Relaxed structures: amorphous SiO2/HfO2 with an oxide layer of 75% Ti and 25% Ra

Each slab has the added oxide between SiO2 below and HfO2 above. Learned potentials melted, quenched and relaxed it. DFT then relaxed only its middle, for up to 12 steps.

A slab (Hf24O110Ra2Si24Ti6), relaxed in r2SCAN:
166
Lattice="10.5 0 0 0 10.5 0 0 0 29" pbc="T T F"
O 7.592 0.254 5.111
O 5.003 0.852 5.101
O 8.409 8.034 5.116
O 10.147 10.115 5.337
O 2.281 0.068 5.387
O 7.334 5.437 5.488
O 4.732 4.597 5.551
Si 8.635 9.6 5.638
O 6.743 2.852 5.656
Si 6.46 1.243 5.771
O 2.041 4.934 5.824
Si 3.574 0.929 5.899
O 3.147 2.494 5.854
O 9.927 5.965 5.921
Si 8.407 6.592 5.946
Si 6.264 4.363 6.106
Si 3.355 4.049 6.239
Si 0.918 10.482 6.285
Si 0.693 5.272 6.692
O 0.814 1.424 7.008
O 8.428 9.501 7.247
O 3.861 0.274 7.375
O 6.341 0.931 7.363
O 0.218 3.897 7.357
O 7.872 6.981 7.438
O 0.94 9.397 7.489
O 5.873 8.886 7.554
O 6.105 4.55 7.738
O 3.555 4.084 7.865
O 1.153 6.205 7.92
Si 7.405 8.448 7.943
Si 5.293 10.36 8.016
Si 0.314 2.493 8.098
O 9.287 2.164 8.491
Si 4.897 4.13 8.778
Si 0.789 9.458 9.139
O 1.164 2.7 9.405
Si 0.742 6.272 9.516
O 7.667 8.736 9.485
O 9.898 10.259 9.511
O 5.422 2.858 9.618
O 5.081 10.245 9.605
Si 9.059 1.145 9.757
O 4.735 5.404 9.783
O 0.864 7.914 9.755
O 1.968 10.393 9.806
O 7.46 1.274 10.025
O 7.807 3.971 10.041
O 9.743 5.814 10.078
O 1.775 5.148 10.254
Si 6.824 2.72 10.473
Si 1.791 3.529 10.632
O 7.132 6.448 10.599
Si 8.369 5.272 10.831
O 2.976 2.352 10.901
Si 5.465 6.247 10.943
O 4.91 7.812 10.878
Si 4.978 9.489 11.035
Si 2.541 0.739 11.095
O 9.615 1.737 11.152
Ti 7.512 8.347 11.234
O 3.699 10.247 11.72
O 6.314 9.606 11.933
O 0.881 3.441 11.975
O 6.611 2.886 12.059
O 8.917 8.208 12.116
O 1.356 0.833 12.216
Si 0.192 1.991 12.296
O 5.505 5.521 12.341
O 8.33 5.045 12.424
Ti 6.627 4.218 13.361
O 10.05 1.965 13.752
O 4.982 3.572 14.046
Ra 9.144 6.998 14.454
O 10.354 9.561 14.465
O 6.696 5.886 14.734
O 7.543 3.317 14.87
Ti 10.48 0.66 14.97
O 3.982 6.157 14.992
Ti 3.984 4.379 15.218
Ra 2.503 8.628 15.3
O 1.726 0.825 15.543
O 2.524 3.393 15.838
O 7.196 0.296 15.986
Ti 5.691 6.516 16.044
O 7.236 8.046 16.209
Hf 7.766 2.166 16.365
Si 2.489 1.913 16.489
O 0.274 7.726 16.509
O 9.605 1.252 16.553
O 4.657 7.999 16.632
O 3.94 1.24 16.723
O 5.149 4.633 16.659
Si 7.263 9.473 16.905
O 1.559 2.061 17.895
O 6.532 2.295 17.975
O 8.528 9.5 18.043
O 6.104 9.74 18.114
O 6.066 6.39 18.244
O 9.048 3.037 18.294
Hf 10.186 7.854 18.278
O 0.651 9.79 18.35
O 0.687 5.974 18.426
O 8.775 6.153 18.39
Hf 4.782 0.955 18.536
Hf 10.288 1.024 18.531
O 3.491 6.257 18.453
O 3.518 9.725 18.48
Hf 4.701 8.013 18.631
O 3.976 2.851 18.671
Hf 4.803 4.683 18.658
Ti 9.926 4.66 18.913
Hf 7.479 2.652 19.799
Hf 2.338 2.674 19.891
O 0.935 4.165 19.945
O 6.375 4.417 19.893
Hf 2.1 6.182 19.896
Hf 7.416 6.354 19.857
O 1.026 7.939 19.924
Hf 2.092 9.713 19.901
Hf 7.441 9.705 19.904
O 6.303 0.968 20.096
O 8.853 0.963 20.107
O 6.22 8.082 20.088
O 1.037 1.073 20.158
O 3.576 0.956 20.311
O 8.75 8.027 20.31
O 3.489 4.559 20.377
O 8.82 4.566 20.389
O 3.478 7.962 20.367
O 2.395 2.739 21.991
O 7.643 2.743 22.002
O 2.392 6.243 21.995
O 7.639 6.245 22.008
O 2.39 9.734 21.991
O 7.638 9.738 22.004
O 4.924 2.738 22.192
O 10.171 2.74 22.196
O 4.922 6.239 22.189
O 10.168 6.24 22.196
O 4.919 9.736 22.197
O 10.167 9.736 22.2
Hf 3.81 0.987 22.474
Hf 9.058 0.988 22.486
Hf 3.808 4.488 22.474
Hf 9.056 4.489 22.489
Hf 3.805 7.987 22.477
Hf 9.052 7.988 22.49
Hf 1.148 2.736 23.579
Hf 6.393 2.737 23.586
Hf 1.143 6.237 23.582
Hf 6.388 6.237 23.589
Hf 1.147 9.734 23.581
Hf 6.392 9.736 23.589
O 2.441 0.985 23.945
O 2.442 4.484 23.948
O 0.001 0.988 24.008
O 5.246 0.989 24.008
O 7.688 0.99 23.957
O 0 4.49 24.01
O 5.245 4.49 24.006
O 7.688 4.485 23.963
O -0.001 7.985 24.013
O 2.441 7.99 23.955
O 5.245 7.984 24.008
O 7.688 7.992 23.969

A slab (Hf24O110Ra2Si24Ti6), relaxed in r2SCAN:
166
Lattice="10.5 0 0 0 10.5 0 0 0 29" pbc="T T F"
O 1.678 7.81 5.027
O 2.26 10.498 5.26
O 1.025 2.388 5.47
O 1.518 5.007 5.525
O 9.948 6.637 5.492
O 4.038 8.484 5.679
O 7.526 5.428 5.798
Si 1.042 6.544 5.809
Si 2.509 8.99 5.785
Si 2.102 1.363 6.135
O 3.497 2.172 6.125
O 5.747 3.474 6.2
Si 0.705 3.779 6.245
O 9.637 4.157 6.218
O 5.216 6.1 6.16
O 5.687 0.768 6.285
Si 9.001 5.64 6.347
Si 6.244 4.941 6.646
Si 4.978 2.168 6.739
Si 4.938 7.596 6.688
O 6.199 8.6 6.96
O 2.074 9.091 7.338
O 1.365 6.654 7.408
Si 6.011 10.142 7.426
O 1.629 1.094 7.683
O 0.963 3.523 7.847
O 8.922 6.267 7.838
O 7.383 0.137 8.094
O 9.574 1.588 8.143
O 4.189 7.248 8.056
O 6.573 4.87 8.253
Si 1.471 7.997 8.333
O 4.911 2.234 8.382
Si 0.591 2.062 8.487
O 4.709 10.22 8.452
O 10.448 8.305 8.76
Si 8.236 1.189 8.962
O 7.373 2.533 9.127
Si 9.548 6.995 9.151
Si 4.636 1.03 9.411
Si 7.047 4.039 9.571
Si 3.917 7.412 9.64
O 2.35 7.796 9.668
O 0.014 5.887 9.912
O 0.746 1.874 10.071
O 8.431 4.5 10.215
O 8.496 7.518 10.279
O 8.611 0.507 10.363
O 3.377 1.367 10.354
O 4.762 8.563 10.432
O 5.836 0.91 10.493
O 4.201 6.095 10.519
O 5.95 4.168 10.775
Si 9.745 4.965 11.018
O 3.446 3.848 11.445
Si 4.682 4.899 11.487
Si 0.51 2.191 11.638
O 0.06 3.729 11.649
Si 3.325 2.27 11.721
O 0.229 8.399 11.947
Si 8.585 0.505 11.964
Ti 9.132 7.668 12.029
Si 4.499 8.849 11.998
Si 5.851 1.013 12.093
O 9.347 5.856 12.274
O 3.016 9.226 12.325
O 9.953 1.231 12.412
O 1.912 1.984 12.416
O 8.264 9.507 12.492
O 7.334 1.425 12.556
O 4.624 1.892 12.649
O 5.581 9.974 12.594
O 5.187 7.654 12.857
O 4.957 5.29 13.068
Ti 1.563 8.437 13.273
O 8.017 7.365 13.669
Ti 6.821 8.603 13.709
O 2.999 7.082 14.05
Si 4.563 6.557 14.171
O 0.473 6.95 14.174
O 1.148 9.587 14.412
Ti 1.692 6.065 15.084
O 5.626 7.526 15.12
O 7.293 9.596 15.139
O 1.755 4.231 15.204
O 4.251 5.472 15.507
Ra 6.883 4.534 15.763
Ra 9.776 8.594 15.945
O 4.675 2.715 16.439
Hf 3.212 3.986 16.506
Hf 6.055 9.027 16.611
O 4.757 10.38 16.707
O 1.395 6.56 16.767
O 8.082 6.567 17.013
Hf 4.484 1.386 17.991
O 2.563 2.531 17.963
O 7.177 9.958 18.056
O 5.892 7.793 18.168
O 6.535 2.098 18.294
O 9.889 2.343 18.316
O 3.125 5.026 18.272
O 6.155 4.979 18.332
O 10.033 10.325 18.335
O 10.087 5.151 18.434
O 10.151 7.577 18.413
O 2.809 0.052 18.47
O 2.986 7.544 18.503
Ti 8.627 6.372 18.65
Ti 1.265 6.569 18.732
Hf 8.26 1.13 18.759
Hf 1.12 1.173 18.771
Hf 4.659 6.383 18.88
O 4.547 2.613 19.766
Hf 6.377 3.655 19.817
Hf 2.887 3.758 19.899
Hf 9.892 3.771 19.87
O 8.187 7.842 19.882
Hf 6.438 8.995 19.857
Hf 9.978 8.99 19.899
Hf 3.055 9.071 19.872
O 1.256 7.922 20.133
O 4.86 10.355 20.098
O 1.183 2.632 20.177
O 8.175 2.61 20.168
O 8.194 5.12 20.216
O 1.335 5.253 20.25
O 4.75 7.804 20.349
O 4.653 5.066 20.42
O 1.142 10.424 20.375
O 8.218 10.388 20.359
O 2.965 4.008 21.996
O 6.468 4.008 21.997
O 9.968 4.009 21.999
O 2.967 9.258 21.985
O 6.464 9.26 21.986
O 9.967 9.263 21.984
O 2.966 1.284 22.18
O 6.466 1.284 22.183
O 9.966 1.289 22.181
O 2.967 6.532 22.191
O 6.468 6.532 22.189
O 9.967 6.534 22.179
Hf 1.216 0.169 22.467
Hf 4.715 0.168 22.465
Hf 8.217 0.171 22.466
Hf 1.216 5.417 22.48
Hf 4.717 5.418 22.481
Hf 8.217 5.417 22.481
Hf 2.967 2.75 23.576
Hf 6.467 2.75 23.578
Hf 9.967 2.75 23.579
Hf 2.967 8.006 23.572
Hf 6.468 8.007 23.572
Hf 9.967 8.005 23.566
O 1.216 9.296 23.938
O 4.715 9.297 23.939
O 8.213 9.296 23.935
O 1.216 1.601 23.998
O 4.715 1.601 23.996
O 8.216 1.601 24
O 1.218 4.043 23.952
O 4.715 4.043 23.95
O 8.216 4.043 23.954
O 1.212 6.856 24.002
O 4.717 6.856 24.004
O 8.22 6.857 24.001

A slab (Hf24O110Ra2Si24Ti6), relaxed in r2SCAN:
166
Lattice="10.5 0 0 0 10.5 0 0 0 29" pbc="T T F"
O 0.426 2.668 5.031
O 5.72 2.302 5.096
O 3.056 2.138 5.153
O 8.345 2.953 5.183
O 6.562 4.777 5.662
Si 6.883 3.196 5.791
Si 4.426 1.811 5.944
Si 9.728 3.36 5.891
Si 1.737 2.535 5.987
O 10.031 4.957 6.016
O 4.343 6.039 5.986
O 3.531 8.483 6.064
O 1.696 6.511 6.165
O 4.562 0.267 6.32
Si 3.181 6.99 6.566
Si 5.746 5.693 6.71
O 1.871 3.975 6.755
Si 0.891 5.282 6.856
O 1.403 1.349 7.063
O 6.633 6.939 7.198
Si 4.098 9.515 7.187
O 4.299 2.592 7.367
O 6.863 2.815 7.386
O 9.836 2.84 7.446
O 9.449 0.381 7.92
Si 0.095 1.511 8.018
O 5.412 4.876 8.072
O 5.341 8.984 8.076
Si 5.512 3.273 8.186
O 3.284 7.019 8.2
O 7.892 8.933 8.248
O 2.936 9.624 8.338
O 0.522 5.616 8.395
Si 6.588 8.017 8.402
Si 1.693 6.73 9.014
Si 8.556 10.127 9.041
O 0.724 8.008 9.253
O 0.683 1.965 9.413
O 7.288 0.503 9.546
O 5.99 2.817 9.689
O 6.4 7.231 9.812
Si 2.958 10.287 9.854
O 3.037 1.387 10.199
Si 7.192 1.896 10.329
O 9.439 9.612 10.294
Si 1.771 2.409 10.512
O 2.588 3.808 10.47
O 2.076 6.326 10.498
O 8.741 2.356 10.57
Si 0.377 8.918 10.56
O 4.176 9.569 10.636
O 1.536 10.022 10.558
O 4.466 5.665 11.058
Si 5.795 6.598 11.19
Si 2.923 5.192 11.265
O 0.725 2.491 11.788
O 6.861 5.557 11.848
O 6.698 1.732 11.862
Si 9.596 2.333 12.021
O 0.454 8.288 12.047
O 5.521 7.901 12.149
Si 4.438 9.108 12.167
O 8.828 3.577 12.784
O 2.412 5.11 12.771
O 3.062 8.525 12.754
Ti 7.072 4.075 12.895
O 9.388 1.041 12.967
O 4.942 10.453 12.97
Si 5.934 1.217 13.195
Si 1.533 8.478 13.281
O 5.264 2.757 13.446
O 1.269 9.841 14.114
O 1.287 7.183 14.235
O 6.961 0.881 14.361
O 3.046 2.082 14.54
O 6.978 4.635 14.492
Ti 1.903 5.421 14.55
Ti 8.873 1.028 14.815
Si 4.279 3.092 14.802
O 0.417 4.503 14.92
O 3.779 4.633 14.899
Ti 1.738 0.886 15.068
O 0.231 1.857 15.352
O 4.443 7.7 15.553
O 8.491 2.581 15.824
O 9.012 10.196 15.894
O 5.28 2.669 16.003
Ra 9.647 7.607 16.077
Ti 10.123 3.533 16.259
Ti 4.114 6.251 16.31
Hf 6.944 3.801 16.401
O 2.179 5.809 16.416
O 2.334 0.405 16.618
O 8.829 4.877 16.695
O 5.69 5.335 16.755
Ra 5.491 10.28 16.925
O 0.358 3.726 17.984
O 7.436 1.255 18.121
O 3.859 6.573 18.214
O 7.592 8.965 18.152
O 0.084 1.12 18.303
O 0.181 9.037 18.253
O 7.102 3.858 18.445
O 3.696 4.04 18.44
O 0.123 6.307 18.373
O 3.497 9.315 18.365
O 7.222 6.374 18.546
Hf 1.776 10.339 18.539
Hf 2.008 5.322 18.57
Hf 8.904 10.489 18.615
Hf 8.892 5.297 18.827
Hf 5.465 5.306 18.869
O 5.222 1.511 19.563
O 2.11 1.476 19.729
Hf 7.053 2.326 19.82
Hf 0.184 2.516 19.821
Hf 3.716 2.689 19.934
Hf 0.211 7.803 19.912
Hf 7.191 7.965 19.876
Hf 3.793 8.058 19.871
O 2.041 6.761 19.963
O 8.908 1.421 20.17
O 5.397 6.744 20.215
O 8.976 6.747 20.241
O 9.113 3.946 20.257
O 1.793 4.019 20.25
O 5.512 9.208 20.33
O 1.844 9.263 20.347
O 8.973 9.273 20.327
O 5.469 3.94 20.403
O 0.197 2.835 22.002
O 3.699 2.835 21.998
O 7.207 2.833 22.002
O 0.197 8.086 21.991
O 3.698 8.087 21.992
O 7.202 8.082 21.994
O 0.197 0.113 22.186
O 3.701 0.113 22.188
O 7.2 0.11 22.183
O 0.195 5.36 22.194
O 3.697 5.359 22.195
O 7.199 5.359 22.194
Hf 1.945 4.246 22.484
Hf 5.448 4.247 22.486
Hf 8.947 4.242 22.489
Hf 1.947 9.499 22.472
Hf 5.449 9.496 22.475
Hf 8.948 9.493 22.471
Hf 0.197 1.578 23.581
Hf 3.7 1.582 23.581
Hf 7.201 1.575 23.581
Hf 0.196 6.834 23.578
Hf 3.695 6.835 23.578
Hf 7.198 6.832 23.58
O 1.944 8.126 23.944
O 8.948 8.125 23.95
O 1.948 0.432 24
O 5.452 0.431 24.004
O 8.946 0.426 24.002
O 1.949 2.873 23.956
O 5.447 2.873 23.955
O 8.948 2.87 23.963
O 1.945 5.685 24.008
O 5.447 5.687 24.008
O 8.945 5.683 24.011
O 5.444 8.128 23.95

A slab (Hf24O110Ra2Si24Ti6), relaxed in r2SCAN:
166
Lattice="10.5 0 0 0 10.5 0 0 0 29" pbc="T T F"
O 8.34 2.939 5.067
O 9.342 5.638 5.306
O 2.795 9.296 5.497
O 0.24 7.899 5.63
O 4.373 0.968 5.655
O 0.444 3.66 5.665
Si 9.357 4.074 5.753
O 2.63 5.498 5.771
O 7.881 7.636 6.027
O 5.598 9.187 6.077
O 5.832 3.13 6.195
Si 9.432 7.019 6.174
Si 4.148 9.952 6.202
O 2.979 3.093 6.272
Si 1.805 4.212 6.397
O 5.072 6.774 6.364
Si 1.552 8.604 6.37
Si 4.413 2.364 6.503
Si 7.42 2.819 6.475
Si 6.339 7.835 6.641
Si 3.541 6.37 6.819
O 8.438 3.956 7.151
O 2.469 7.542 7.234
O 0.802 9.751 7.233
O 7.462 1.465 7.408
O 9.897 6.681 7.714
O 3.784 10.035 7.795
O 1.189 4.68 7.853
O 4.423 2.023 8.091
O 3.766 5.393 8.094
O 6.7 7.83 8.219
Si 0.62 0.262 8.473
O 9.77 1.144 8.459
O 1.883 1.278 8.473
Si 3.447 0.871 8.656
Si 0.252 5.694 8.714
Si 8.202 1.289 8.863
O 7.587 5.401 9.292
Si 6.991 6.879 9.483
O 9.943 4.591 9.613
Si 3.996 6.162 9.59
O 7.641 10.488 9.637
O 8.029 2.686 9.686
O 3.237 7.6 9.741
O 0.817 6.688 9.826
O 0.78 9.747 9.756
Si 8.441 4.23 10.04
O 5.509 6.556 9.968
O 3.682 0.611 10.231
O 7.907 7.838 10.414
Ti 1.624 8.186 10.371
O 3.692 5.199 10.866
Si 7.722 9.402 10.871
O 8.193 4.375 11.646
O 6.252 9.371 11.59
Si 3.265 0.669 11.79
O 8.939 9.828 11.808
O 1.702 0.623 12.121
O 1.575 8.246 12.149
Si 4.378 5.706 12.27
O 4.466 7.322 12.307
O 3.98 1.94 12.483
O 3.83 9.765 12.463
Ti 10.351 0.314 12.557
O 5.892 5.221 12.608
Si 5.125 8.764 12.559
O 6.492 2.718 12.875
Si 7.146 4.212 12.86
O 9.626 1.682 13.161
O 3.348 5.18 13.382
Si 5.119 2.214 13.589
Ti 1.911 9.067 13.802
O 5.673 8.679 14.084
O 0.3 9.828 14.108
O 5.586 0.854 14.309
O 7.833 4.38 14.327
O 4.63 3.325 14.68
Si 3.438 4.443 14.815
O 1.816 7.754 15.022
O 3.1 10.042 14.967
O 2.059 3.636 15.092
O 8.303 7.129 15.061
Ra 8.118 1.571 15.349
Ti 6.649 7.925 15.542
Ti 4.757 10.187 15.536
O 3.678 5.577 15.936
Hf 8.316 5.457 15.966
O 7.306 9.404 16.065
O 0.181 2.038 16.242
Si 0.902 3.471 16.186
O 10.348 4.747 16.156
O 4.944 8.386 16.466
O 6.504 5.978 16.609
Hf 3.02 7.375 16.601
Ra 10.078 8.8 16.661
O 4.819 0.853 16.865
O 1.466 3.597 17.761
O 9.041 6.42 17.829
O 1.475 6.785 17.815
O 8.832 0.544 17.901
O 6.703 3.366 17.932
O 3.191 9.127 17.978
O 4.199 3.515 18.186
O 0.923 10.383 18.223
O 9.416 3.496 18.252
Hf 5.45 5.173 18.34
O 4.081 6.739 18.266
Hf 0.069 1.656 18.356
Hf 0.145 5.192 18.388
Hf 5.404 1.826 18.514
Ti 5.063 8.687 18.548
O 6.432 7.486 18.814
O 6.116 10.177 18.827
Hf 8 0.063 19.636
Hf 2.336 10.136 19.609
O 1.587 1.778 19.735
Hf 2.794 3.419 19.659
Hf 8.004 3.431 19.652
Hf 2.64 6.89 19.745
Hf 8.106 6.86 19.659
O 6.871 5.139 19.763
O 6.858 1.784 19.948
O 1.569 5.127 19.856
O 8.886 8.706 19.95
O 4.097 1.659 20.035
O 9.383 1.637 20.137
O 9.424 5.244 20.12
O 1.486 8.484 20.139
O 4.142 5.137 20.157
O 4.149 8.633 20.174
O 2.951 3.408 21.789
O 8.203 3.408 21.779
O 2.953 6.907 21.791
O 8.204 6.908 21.779
O 2.951 10.41 21.79
O 8.202 10.409 21.78
O 0.23 3.405 21.98
O 5.477 3.404 21.985
O 0.231 6.905 21.978
O 5.477 6.903 21.983
O 0.229 10.403 21.981
O 5.477 10.404 21.985
Hf 4.364 1.654 22.277
Hf 9.616 1.654 22.265
Hf 4.364 5.153 22.276
Hf 9.616 5.154 22.264
Hf 4.365 8.653 22.275
Hf 9.617 8.654 22.264
Hf 1.699 3.403 23.372
Hf 6.953 3.403 23.366
Hf 1.699 6.903 23.372
Hf 6.953 6.903 23.366
Hf 1.699 10.403 23.372
Hf 6.953 10.402 23.367
O 2.993 1.657 23.749
O 8.246 1.656 23.737
O 2.993 5.154 23.748
O 8.246 5.156 23.735
O 2.994 8.656 23.746
O 8.245 8.655 23.734
O 0.553 1.654 23.792
O 5.806 1.653 23.798
O 0.552 5.155 23.794
O 5.806 5.154 23.797
O 0.552 8.652 23.794
O 5.806 8.653 23.797

A slab (Hf24O110Ra2Si24Ti6), relaxed in r2SCAN:
166
Lattice="10.5 0 0 0 10.5 0 0 0 29" pbc="T T F"
O 6.88 1.986 5.148
O 9.453 3.037 5.137
O 0.9 5.006 5.241
O 8.8 5.603 5.362
O 7.811 8.13 5.383
O 8.746 0.333 5.521
O 3.539 5.602 5.539
O 6.226 5.941 5.641
Si 8.409 1.913 5.723
O 4.389 0.881 5.8
O 4.967 3.49 5.846
Si 9.922 4.499 5.757
O 1.839 7.519 5.752
Si 2.026 5.938 6.005
Si 7.684 6.596 5.984
Si 5.539 1.998 6.07
O 10.185 8.838 6.07
Si 8.664 9.329 6.131
O 2.057 10.131 6.052
Si 4.941 5.082 6.157
Si 1.22 8.806 6.494
Si 3.386 0.126 6.841
O 8.416 2.32 7.295
O 10.035 4.465 7.386
O 3.985 9.291 7.527
O 5.978 1.661 7.616
O 1.813 5.718 7.605
O 7.998 6.759 7.598
O 8.048 9.364 7.651
O 4.933 5.23 7.761
O 3.024 1.074 8.085
O 1.264 8.725 8.116
O 1.68 3.224 8.183
Si 0.859 4.606 8.3
O 5.887 7.891 8.31
Si 7.259 2.281 8.41
Si 7.469 8.053 8.45
Si 4.512 8.521 8.828
Si 2.792 2.378 8.967
O 6.742 3.707 9
O 10.216 0.096 9.136
Si 5.255 4.366 9.084
O 4.15 3.198 9.227
O 3.562 7.331 9.386
Si 0.628 9.28 9.477
O 7.835 1.373 9.614
O 0.533 4.954 9.841
O 7.689 8.067 10.04
O 10.206 8.119 10.126
O 4.834 9.471 10.127
Si 9.208 0.789 10.227
O 5.123 5.379 10.342
O 2.179 1.961 10.378
Si 3.94 6.431 10.692
O 1.665 9.656 10.663
O 10.033 1.984 10.934
Si 8.901 8.483 11.026
O 2.664 5.631 11.218
Si 1.148 5.103 11.343
O 8.86 10.096 11.283
Si 1.045 2.185 11.494
Si 4.73 9.07 11.697
O 4.444 7.476 11.838
O 1.163 3.667 12.09
Si 1.851 10.04 12.239
O 0.306 6.08 12.257
O 8.849 7.716 12.416
O 3.487 9.944 12.357
O 1.371 1.052 12.59
O 5.856 9.628 12.697
O 4.376 2.222 12.99
Si 9.662 6.572 13.278
O 1.125 9.121 13.306
Ti 4.871 0.601 13.644
O 8.659 5.422 13.758
O 5.93 4.607 13.965
Ti 4.458 3.64 14.178
O 6.639 7.521 14.342
O 6.395 0.739 14.518
O 3.123 4.797 14.576
O 10.293 7.229 14.604
Ti 7.103 5.83 14.683
Ti 7.037 9.366 14.753
Ti 0.049 8.996 14.873
O 8.835 9.647 14.937
O 3.742 10.459 14.983
O 4.476 2.731 15.745
Ra 3.568 7.659 15.716
Ti 2.216 4.279 16.166
O 1.105 9.25 16.247
O 6.253 9.24 16.27
O 1.788 2.437 16.437
O 7.069 5.487 16.425
O 1.117 5.606 16.359
Hf 3.486 1.14 16.526
Ra 7.042 2.478 16.883
O 2.932 4.57 17.779
O 4.889 0.62 17.869
O 7.714 0.315 18.041
O 2.373 0.468 18.061
O 5.035 7.546 18.093
O 2.405 7.618 18.093
O 10.376 0.557 18.233
O 10.404 7.563 18.25
O 7.625 7.692 18.193
O 0.112 4.015 18.265
O 5.509 4.196 18.259
Hf 1.045 2.181 18.45
Hf 6.399 5.998 18.36
Hf 6.489 9.343 18.418
Hf 1.215 5.919 18.477
Hf 1.119 9.273 18.483
O 8.1 2.502 19.395
O 2.712 2.472 19.502
O 7.996 5.616 19.54
Hf 4.083 4.09 19.646
Hf 3.872 0.647 19.723
Hf 8.906 0.587 19.665
Hf 3.752 7.593 19.718
Hf 9.013 7.601 19.704
Hf 9.233 4.037 19.8
O 2.695 5.817 19.91
O 2.626 9.358 19.918
O 7.859 9.331 20.048
O 10.39 9.313 20.139
O 5.17 9.432 20.065
O 0.003 2.282 20.223
O 5.075 2.292 20.235
O 5.242 5.94 20.164
O 10.464 5.866 20.178
O 4.033 0.598 21.838
O 9.282 0.596 21.834
O 4.032 4.096 21.838
O 9.281 4.091 21.83
O 4.032 7.596 21.837
O 9.28 7.594 21.83
O 1.313 0.594 22.029
O 6.562 0.6 22.032
O 1.312 4.097 22.025
O 6.561 4.098 22.032
O 1.311 7.595 22.03
O 6.561 7.599 22.037
Hf 0.197 2.345 22.311
Hf 5.447 2.348 22.321
Hf 0.199 5.844 22.312
Hf 5.449 5.848 22.322
Hf 0.199 9.345 22.314
Hf 5.45 9.349 22.32
Hf 2.785 0.595 23.421
Hf 8.036 0.597 23.421
Hf 2.783 4.095 23.421
Hf 8.037 4.095 23.419
Hf 2.785 7.594 23.422
Hf 8.039 7.596 23.422
O 1.64 2.348 23.837
O 4.083 2.345 23.798
O 6.891 2.349 23.846
O 9.335 2.346 23.79
O 1.64 5.845 23.843
O 4.083 5.847 23.797
O 6.893 5.846 23.848
O 9.335 5.843 23.787
O 1.641 9.346 23.843
O 4.083 9.345 23.794
O 9.335 9.341 23.79
O 6.893 9.352 23.847
